Relaxed crystal structures

Cu2SiSe3 (Cmc21), relaxed in r2SCAN:
{"group": "Cmc2_1", "cell": {"a": 11.553, "b": 6.713, "c": 6.393}, "sites": [["Cu", "8b", 0.163, 0.1636, 0], ["Si", "4a", 0, 0.331, 0.4717], ["Se", "4a", 0, 0.3385, 0.8486], ["Se", "8b", 0.1638, 0.1743, 0.3731]]}

CuSi2P3 (Cmc21), relaxed in r2SCAN:
{"group": "Cmc2_1", "cell": {"a": 10.998, "b": 6.38, "c": 6.1}, "sites": [["Si", "8b", 0.1636, 0.1678, 0], ["Cu", "4a", 0, 0.3286, 0.5114], ["P", "4a", 0, 0.3346, 0.8818], ["P", "8b", 0.1672, 0.1667, 0.3767]]}

B3AsP2 (Cmc21), relaxed in r2SCAN:
{"group": "Cmc2_1", "cell": {"a": 9.741, "b": 5.625, "c": 5.384}, "sites": [["B", "8b", 0.1734, 0.1603, 0], ["B", "4a", 0, 0.3196, 0.482], ["As", "4a", 0, 0.3306, 0.8664], ["P", "8b", 0.1682, 0.1648, 0.3692]]}

B3As2P (Cmc21), relaxed in r2SCAN:
{"group": "Cmc2_1", "cell": {"a": 9.92, "b": 5.727, "c": 5.479}, "sites": [["B", "8b", 0.1601, 0.1737, 0], ["B", "4a", 0, 0.3462, 0.5181], ["P", "4a", 0, 0.3369, 0.8821], ["As", "8b", 0.1651, 0.1679, 0.3793]]}

AsP2 (Cmc21), relaxed in r2SCAN:
{"group": "Cmc2_1", "cell": {"a": 10.154, "b": 5.843, "c": 10.068}, "sites": [["As", "4a", 0, 0.9959, 0.993], ["As", "4a", 0, 0.3455, 0.1345], ["P", "8b", 0.3288, 0.0082, 0.0044], ["P", "8b", 0.3288, 0.333, 0.1232]]}

WMoSe4 (Cmc21), relaxed in r2SCAN:
{"group": "Cmc2_1", "cell": {"a": 15.099, "b": 6.633, "c": 5.745}, "sites": [["Mo", "4a", 0, 0.1248, 0], ["W", "4a", 0, 0.6253, -0.0022], ["Se", "8b", 0.1098, 0.1251, 0.3331], ["Se", "8b", 0.1097, 0.625, 0.3314]]}

B3As2P (Cc), relaxed in r2SCAN:
{"group": "Cc", "cell": {"a": 5.756, "b": 9.972, "c": 5.754, "beta": 109.42}, "sites": [["P", "4a", 0, 0.0817, 0], ["As", "4a", 0.0002, 0.2482, 0.5016], ["As", "4a", 0.5013, 0.0839, 0.5016], ["B", "4a", 0.1172, 0.0769, 0.3663], ["B", "4a", 0.1214, 0.2428, 0.8808], ["B", "4a", 0.1383, 0.4164, 0.3815]]}

B3As2P (Imm2), relaxed in r2SCAN:
{"group": "Imm2", "cell": {"a": 3.323, "b": 9.969, "c": 4.703}, "sites": [["P", "2a", 0, 0, 0], ["As", "4d", 0, 0.3343, -0.0025], ["B", "2b", 0, 0.5, 0.2652], ["B", "4d", 0, 0.1606, 0.2396]]}
